Relaxed structures from a DFT study of these cases:
- Rh (Fm-3m)
- pseudomorphic Rh on Zn(0001)

They can include metastable forms and reference structures, such as a clean host or a free molecule. Learned potentials proposed many of the starting structures, and made any amorphous part.

Whole layers (RhZn8), relaxed in r2SCAN+rVV10 with the first 2 atoms held:
9
Lattice="2.5944 0 0 1.2972 2.2468 0 0 0 39.1" pbc="T T F"
Zn 0 0 2
Zn 2.594 1.498 4.44
Zn 1.297 2.246 6.824
Zn 2.594 1.496 9.247
Zn 1.297 2.244 11.734
Zn 2.594 1.494 14.209
Zn 1.297 2.243 16.61
Zn 2.594 1.494 18.923
Rh 1.297 2.242 21.001

Whole layers (RhZn8), relaxed in r2SCAN+rVV10 with the first 2 atoms held:
9
Lattice="2.5944 0 0 1.2972 2.2468 0 0 0 39.1" pbc="T T F"
Zn 0 0 2
Zn 2.594 1.498 4.44
Zn 2.594 0.001 6.825
Zn 2.594 1.498 9.251
Zn 0 0 11.741
Zn 2.594 1.497 14.212
Zn 1.297 2.246 16.603
Zn 2.594 1.498 18.912
Rh 1.297 0.749 20.994

Whole layers (RhZn8), relaxed in PBEsol with the first 2 atoms held:
9
Lattice="2.5966 0 0 1.2983 2.2487 0 0 0 39.1332" pbc="T T F"
Zn 0 0 2.002
Zn 2.597 1.499 4.444
Zn 1.298 2.248 6.83
Zn 2.597 1.498 9.253
Zn 1.298 2.247 11.728
Zn 2.597 1.497 14.194
Zn 1.298 2.246 16.596
Zn 2.597 1.497 18.916
Rh 1.298 0.747 20.999

Whole layers (RhZn8), relaxed in rev-vdW-DF2 with the first 2 atoms held:
9
Lattice="2.6269 0 0 1.3135 2.275 0 0 0 39.5899" pbc="T T F"
Zn 0 0 2.025
Zn 2.627 1.517 4.496
Zn 1.313 2.274 6.955
Zn 2.627 1.514 9.46
Zn 1.313 2.271 12.011
Zn 2.627 1.511 14.573
Zn 1.313 2.269 17.066
Zn 2.627 1.511 19.45
Rh 1.313 0.752 21.55

Whole layers (RhZn8), relaxed in RPBE with the first 2 atoms held:
9
Lattice="2.6765 0 0 1.3383 2.3179 0 0 0 40.3375" pbc="T T F"
Zn 0 0 2.063
Zn 2.677 1.545 4.581
Zn 0 0 7.092
Zn 2.677 1.545 9.653
Zn 0 0 12.263
Zn 2.677 1.545 14.881
Zn 0 0 17.424
Zn 2.677 1.545 19.857
Rh 1.338 0.773 21.962

Whole layers (Rh2Zn8, net moment 1 μB), relaxed in r2SCAN+rVV10 with the first 2 atoms held:
10
Lattice="2.5944 0 0 1.2972 2.2468 0 0 0 39.1" pbc="T T F"
Zn 0 0 2
Zn 2.594 1.498 4.44
Zn 1.297 2.244 6.829
Zn 2.594 1.492 9.261
Zn 1.297 2.24 11.746
Zn 2.594 1.492 14.23
Zn 1.297 2.242 16.655
Zn 2.594 1.492 19.023
Rh 1.297 0.743 21.186
Rh 2.594 1.492 23.41

Whole layers (Rh2Zn8, net moment 0.5 μB), relaxed in r2SCAN+rVV10 with the first 2 atoms held:
10
Lattice="2.5944 0 0 1.2972 2.2468 0 0 0 39.1" pbc="T T F"
Zn 0 0 2
Zn 2.594 1.498 4.44
Zn 2.594 0.001 6.829
Zn 2.594 1.5 9.261
Zn 2.594 0.003 11.748
Zn 2.594 1.502 14.224
Zn 2.594 0.005 16.633
Zn 2.594 1.503 18.98
Rh 1.297 0.754 21.157
Rh 2.594 0.005 23.362

Whole layers (Rh2Zn8), relaxed in PBEsol with the first 2 atoms held:
10
Lattice="2.5966 0 0 1.2983 2.2487 0 0 0 39.1332" pbc="T T F"
Zn 0 0 2.002
Zn 2.597 1.499 4.444
Zn 1.298 2.248 6.833
Zn 2.597 1.498 9.264
Zn 1.298 2.247 11.739
Zn 2.597 1.496 14.207
Zn 1.298 2.244 16.619
Zn 2.597 1.494 18.97
Rh 1.298 0.744 21.148
Rh 1.298 2.243 23.334

Whole layers (Rh2Zn8), relaxed in rev-vdW-DF2 with the first 2 atoms held:
10
Lattice="2.6269 0 0 1.3135 2.275 0 0 0 39.5899" pbc="T T F"
Zn 0 0 2.025
Zn 2.627 1.517 4.496
Zn 1.313 2.274 6.96
Zn 2.627 1.516 9.476
Zn 1.313 2.275 12.028
Zn 2.627 1.517 14.586
Zn 2.627 0.002 17.084
Zn 2.627 1.521 19.504
Rh 1.313 0.764 21.698
Rh 2.627 0.006 23.903

Whole layers (Rh2Zn8), relaxed in RPBE with the first 2 atoms held:
10
Lattice="2.6765 0 0 1.3383 2.3179 0 0 0 40.3375" pbc="T T F"
Zn 0 0 2.063
Zn 2.677 1.545 4.581
Zn 0 0 7.095
Zn 2.676 1.546 9.662
Zn 2.677 0.001 12.269
Zn 2.677 1.547 14.884
Zn 2.676 0.001 17.433
Zn 2.676 1.546 19.902
Rh 1.338 0.774 22.109
Rh 2.676 0.001 24.325

Whole layers (Rh3Zn8, net moment 0.3 μB), relaxed in r2SCAN+rVV10 with the first 2 atoms held:
11
Lattice="2.5944 0 0 1.2972 2.2468 0 0 0 39.1" pbc="T T F"
Zn 0 0 2
Zn 2.594 1.498 4.44
Zn 0 0 6.828
Zn 2.594 1.498 9.255
Zn 0 0 11.739
Zn 2.594 1.498 14.226
Zn 0 0 16.654
Zn 2.594 1.499 19.025
Rh 1.297 0.751 21.167
Rh 2.594 0.002 23.411
Rh 1.297 0.751 25.625

Whole layers (Rh3Zn8, net moment 0.5 μB), relaxed in r2SCAN+rVV10 with the first 2 atoms held:
11
Lattice="2.5944 0 0 1.2972 2.2468 0 0 0 39.1" pbc="T T F"
Zn 0 0 2
Zn 2.594 1.498 4.44
Zn 0 0 6.829
Zn 2.594 1.498 9.257
Zn 0 0 11.739
Zn 2.594 1.498 14.217
Zn 2.594 0.001 16.636
Zn 2.594 1.499 19.002
Rh 1.297 0.75 21.154
Rh 2.594 0.002 23.379
Rh 2.594 1.5 25.577

Whole layers (Rh3Zn8), relaxed in PBEsol with the first 2 atoms held:
11
Lattice="2.5966 0 0 1.2983 2.2487 0 0 0 39.1332" pbc="T T F"
Zn 0 0 2.002
Zn 2.597 1.499 4.444
Zn 1.298 2.247 6.835
Zn 2.597 1.496 9.264
Zn 1.298 2.244 11.736
Zn 2.597 1.492 14.207
Zn 1.298 2.24 16.632
Zn 2.597 1.486 19.006
Rh 1.298 0.735 21.158
Rh 1.298 2.234 23.37
Rh 2.597 1.484 25.555

Whole layers (Rh3Zn8), relaxed in rev-vdW-DF2 with the first 2 atoms held:
11
Lattice="2.6269 0 0 1.3135 2.275 0 0 0 39.5899" pbc="T T F"
Zn 0 0 2.025
Zn 2.627 1.517 4.496
Zn 0 0 6.964
Zn 2.627 1.517 9.48
Zn 2.627 0.002 12.025
Zn 2.627 1.52 14.585
Zn 2.627 0.005 17.101
Zn 2.627 1.523 19.553
Rh 1.313 0.765 21.722
Rh 2.627 0.007 23.949
Rh 2.627 1.524 26.147

Whole layers (Rh3Zn8), relaxed in RPBE with the first 2 atoms held:
11
Lattice="2.6765 0 0 1.3383 2.3179 0 0 0 40.3375" pbc="T T F"
Zn 0 0 2.063
Zn 2.677 1.545 4.581
Zn 2.677 0.002 7.1
Zn 2.677 1.547 9.67
Zn 2.677 0.002 12.275
Zn 2.677 1.547 14.896
Zn 1.339 2.316 17.466
Zn 2.677 1.543 19.973
Rh 1.339 0.77 22.156
Rh 1.339 2.316 24.394
Rh 2.677 1.543 26.601

Whole layers (RhZn8), relaxed in r2SCAN+rVV10 with the first 2 atoms held:
9
Lattice="2.5944 0 0 1.2972 2.2468 0 0 0 39.1" pbc="T T F"
Zn 0 0 2
Zn 2.594 1.498 4.44
Zn 0 0 6.837
Zn 2.594 1.498 9.284
Zn 1.297 2.247 11.772
Zn 2.594 1.498 14.19
Zn 1.297 2.246 16.509
Rh 2.594 1.497 18.646
Zn 1.297 2.246 20.826

Whole layers (RhZn8), relaxed in r2SCAN+rVV10 with the first 2 atoms held:
9
Lattice="2.5944 0 0 1.2972 2.2468 0 0 0 39.1" pbc="T T F"
Zn 0 0 2
Zn 2.594 1.498 4.44
Zn 0 0 6.836
Zn 2.594 1.498 9.282
Zn 1.297 2.247 11.766
Zn 2.594 1.498 14.184
Zn 0 0 16.508
Rh 2.594 1.498 18.642
Zn 1.297 0.75 20.815

Whole layers (RhZn8), relaxed in PBEsol with the first 2 atoms held:
9
Lattice="2.5966 0 0 1.2983 2.2487 0 0 0 39.1332" pbc="T T F"
Zn 0 0 2.002
Zn 2.597 1.499 4.444
Zn 0 0 6.841
Zn 2.597 1.499 9.284
Zn 1.298 2.248 11.763
Zn 2.597 1.499 14.184
Zn 0 0 16.508
Rh 2.597 1.499 18.643
Zn 1.298 2.248 20.818

Whole layers (RhZn8), relaxed in rev-vdW-DF2 with the first 2 atoms held:
9
Lattice="2.6269 0 0 1.3135 2.275 0 0 0 39.5899" pbc="T T F"
Zn 0 0 2.025
Zn 2.627 1.517 4.496
Zn 2.625 0.001 6.962
Zn 2.623 1.518 9.477
Zn 2.621 0.002 12.041
Zn 2.62 1.52 14.534
Zn 2.619 0.003 16.913
Rh 2.619 1.52 19.065
Zn 2.618 0.003 21.26

Whole layers (RhZn8), relaxed in RPBE with the first 2 atoms held:
9
Lattice="2.6765 0 0 1.3383 2.3179 0 0 0 40.3375" pbc="T T F"
Zn 0 0 2.063
Zn 2.677 1.545 4.581
Zn 1.339 2.317 7.102
Zn 2.678 1.543 9.672
Zn 1.341 2.315 12.298
Zn 2.679 1.542 14.844
Zn 1.341 2.314 17.27
Rh 2.679 1.541 19.433
Zn 1.341 2.314 21.641
